Relaxed structures from a DFT study of an ordered alloy with Sb on 1 of 16 Si sites in Si (Fd-3m); neutral Si15Sb cell of symmetry F-43m, in shear on (111) along [11-2]

They can include metastable forms, forms that only their symmetry keeps from distorting, and reference structures, such as a clean host or a free molecule. Many lattices were held, and may come from another functional.

The crystal with its guest (Si15Sb), relaxed in RPBE with its shear strain held at 21% and its other strains free:
{"group": "Cm", "cell": {"a": 13.023, "b": 7.964, "c": 8.632, "beta": 130.97}, "sites": [["Sb", "2a", 0.4864, 0.5, 0.9855], ["Si", "2a", 0.0053, 0, 0.5049], ["Si", "2a", 0.3698, 0.5, 0.597], ["Si", "2a", 0.3704, 0.5, 0.1432], ["Si", "2a", 0.3802, 0, 0.6282], ["Si", "2a", 0.3803, 0, 0.1329], ["Si", "2a", 0.4917, 0, 0.9915], ["Si", "2a", 0.4971, 0, 0.497], ["Si", "4b", 0.1323, 0.2538, 0.6328], ["Si", "4b", 0.1362, 0.2646, 0.1365], ["Si", "4b", 0.2452, 0.2477, 0.4943], ["Si", "4b", 0.2457, 0.2479, 0.9963]]}

The crystal with its guest (Si15Sb), relaxed in RPBE with its shear strain held at 24.5% and its other strains free:
{"group": "Cm", "cell": {"a": 12.949, "b": 7.989, "c": 8.753, "beta": 132.09}, "sites": [["Sb", "2a", 0.4842, 0.5, 0.9835], ["Si", "2a", 0.0051, 0, 0.5047], ["Si", "2a", 0.3703, 0.5, 0.5974], ["Si", "2a", 0.3708, 0.5, 0.1437], ["Si", "2a", 0.3812, 0, 0.6292], ["Si", "2a", 0.3814, 0, 0.1338], ["Si", "2a", 0.491, 0, 0.9908], ["Si", "2a", 0.4963, 0, 0.4963], ["Si", "4b", 0.1335, 0.254, 0.6338], ["Si", "4b", 0.1371, 0.264, 0.1374], ["Si", "4b", 0.2444, 0.2476, 0.4935], ["Si", "4b", 0.2448, 0.2478, 0.9956]]}

The crystal with its guest (Si15Sb), relaxed in RPBE with its shear strain held at 28% and its other strains free:
{"group": "Cm", "cell": {"a": 12.879, "b": 8.013, "c": 8.87, "beta": 133.24}, "sites": [["Sb", "2a", 0.4811, 0.5, 0.9807], ["Si", "2a", 0.0049, 0, 0.5045], ["Si", "2a", 0.3709, 0.5, 0.5975], ["Si", "2a", 0.3712, 0.5, 0.1445], ["Si", "2a", 0.3827, 0, 0.6305], ["Si", "2a", 0.3828, 0, 0.1353], ["Si", "2a", 0.4897, 0, 0.9895], ["Si", "2a", 0.4956, 0, 0.4955], ["Si", "4b", 0.1351, 0.254, 0.6354], ["Si", "4b", 0.138, 0.2635, 0.1382], ["Si", "4b", 0.2436, 0.2475, 0.4925], ["Si", "4b", 0.2439, 0.2476, 0.9949]]}

The crystal with its guest (Si15Sb), relaxed in RPBE with its shear strain held at 35% and its other strains free:
{"group": "Cm", "cell": {"a": 12.741, "b": 8.049, "c": 8.932, "beta": 134.39}, "sites": [["Sb", "2a", 0.0002, 0, 0.0279], ["Si", "2a", 0.0001, 0, 0.5058], ["Si", "2a", 0.0001, 0.5, 0.0149], ["Si", "2a", 0.0002, 0.5, 0.493], ["Si", "2a", 0.2241, 0.5, 0.8511], ["Si", "2a", 0.2468, 0, 0.8615], ["Si", "2a", 0.2531, 0.5, 0.3677], ["Si", "2a", 0.2758, 0, 0.403], ["Si", "4b", 0.2477, 0.2476, 0.0064], ["Si", "4b", 0.2524, 0.2525, 0.5111], ["Si", "4b", 0.4999, 0.2373, 0.861], ["Si", "4b", 0.4999, 0.255, 0.359]]}

The crystal with its guest (Si15Sb), relaxed in RPBE with its shear strain held at 38.5% and its other strains free:
{"group": "Cm", "cell": {"a": 12.629, "b": 8.067, "c": 8.7, "beta": 133.14}, "sites": [["Sb", "2a", 0.4994, 0.5, 0.9669], ["Si", "2a", 0.2226, 0.5, 0.5977], ["Si", "2a", 0.2463, 0, 0.6322], ["Si", "2a", 0.2541, 0.5, 0.1401], ["Si", "2a", 0.2777, 0, 0.153], ["Si", "2a", 0.4996, 0, 0.5098], ["Si", "2a", 0.4997, 0, 0.9809], ["Si", "2a", 0.4998, 0.5, 0.4928], ["Si", "4b", 0.0003, 0.2438, 0.645], ["Si", "4b", 0.0004, 0.263, 0.1393], ["Si", "4b", 0.2465, 0.2481, 0.486], ["Si", "4b", 0.2532, 0.2518, 0.993]]}

The crystal with its guest (Si15Sb), relaxed in RPBE with its shear strain held at 42% and its other strains free:
{"group": "Cm", "cell": {"a": 12.519, "b": 8.088, "c": 8.466, "beta": 131.88}, "sites": [["Sb", "2a", 0.0009, 0, 0.0366], ["Si", "2a", 0.0005, 0, 0.51], ["Si", "2a", 0.0006, 0.5, 0.0235], ["Si", "2a", 0.0007, 0.5, 0.4877], ["Si", "2a", 0.2213, 0.5, 0.8432], ["Si", "2a", 0.2456, 0, 0.8593], ["Si", "2a", 0.2538, 0.5, 0.368], ["Si", "2a", 0.2779, 0, 0.4], ["Si", "4b", 0.2465, 0.249, 0.0083], ["Si", "4b", 0.254, 0.2509, 0.5165], ["Si", "4b", 0.4993, 0.2575, 0.3513], ["Si", "4b", 0.4996, 0.2361, 0.8596]]}

The crystal with its guest (Si15Sb), relaxed in RPBE with its shear strain held at 45.5% and its other strains free:
{"group": "Cm", "cell": {"a": 12.417, "b": 8.087, "c": 8.247, "beta": 130.53}, "sites": [["Sb", "2a", 0.4987, 0.5, 0.9621], ["Si", "2a", 0.2237, 0.5, 0.6034], ["Si", "2a", 0.2485, 0, 0.6357], ["Si", "2a", 0.2523, 0.5, 0.1412], ["Si", "2a", 0.2786, 0, 0.1583], ["Si", "2a", 0.4986, 0, 0.9768], ["Si", "2a", 0.499, 0.5, 0.4826], ["Si", "2a", 0.4994, 0, 0.5101], ["Si", "4b", 0.0005, 0.2637, 0.1465], ["Si", "4b", 0.0013, 0.2413, 0.649], ["Si", "4b", 0.247, 0.2492, 0.4814], ["Si", "4b", 0.2518, 0.2511, 0.9879]]}

The crystal with its guest (Si15Sb), relaxed in RPBE with its shear strain held at 31.5% and its other strains free:
{"group": "Cm", "cell": {"a": 12.815, "b": 8.033, "c": 8.986, "beta": 134.41}, "sites": [["Sb", "2a", 0.4766, 0.5, 0.9764], ["Si", "2a", 0.0063, 0, 0.5062], ["Si", "2a", 0.372, 0.5, 0.1468], ["Si", "2a", 0.372, 0.5, 0.5972], ["Si", "2a", 0.3837, 0, 0.631], ["Si", "2a", 0.3839, 0, 0.1368], ["Si", "2a", 0.4873, 0, 0.9872], ["Si", "2a", 0.4952, 0, 0.4952], ["Si", "4b", 0.1381, 0.2546, 0.6382], ["Si", "4b", 0.1381, 0.2631, 0.1383], ["Si", "4b", 0.2425, 0.2476, 0.4907], ["Si", "4b", 0.2427, 0.2476, 0.9945]]}
